Relaxed crystal structures

Sr3GdAl8O16 (P21), relaxed in r2SCAN:
{"group": "P2_1", "cell": {"a": 17.238, "b": 8.728, "c": 5.156, "beta": 95.61}, "sites": [["Gd", "2a", 0.9722, -0.0093, 0.3707], ["Sr", "2a", 0.493, 0.0038, 0.2475], ["Sr", "2a", 0.7572, 0.9982, 0.235], ["Sr", "2a", 0.264, 0.9818, 0.1745], ["Al", "2a", 0.8411, 0.8365, 0.7592], ["Al", "2a", 0.3473, 0.8307, 0.6987], ["Al", "2a", 0.1518, 0.8272, 0.6858], ["Al", "2a", 0.6512, 0.8428, 0.7533], ["Al", "2a", 0.0933, 0.6716, 0.1695], ["Al", "2a", 0.6051, 0.671, 0.2431], ["Al", "2a", 0.0998, 0.1673, 0.7557], ["Al", "2a", 0.5876, 0.169, 0.8009], ["O", "2a", 0.8696, 0.1539, 0.4881], ["O", "2a", 0.3749, 0.171, 0.4153], ["O", "2a", 0.1326, 0.3175, 0.5607], ["O", "2a", 0.6161, 0.3172, 0.6033], ["O", "2a", 0.906, 0.4885, 0.4062], ["O", "2a", 0.4156, 0.488, 0.344], ["O", "2a", 0.8976, 0.9785, 0.9414], ["O", "2a", 0.3835, 0.987, 0.8857], ["O", "2a", 0.8427, 0.2911, 0.9778], ["O", "2a", 0.3399, 0.3035, 0.9102], ["O", "2a", 0.8418, 0.6703, 0.9491], ["O", "2a", 0.3596, 0.6645, 0.8895], ["O", "2a", 1.0012, 0.2259, 0.7471], ["O", "2a", 0.4921, 0.2187, 0.8592], ["O", "2a", 0.248, 0.8755, 0.6336], ["O", "2a", 0.7454, 0.9094, 0.7075]]}
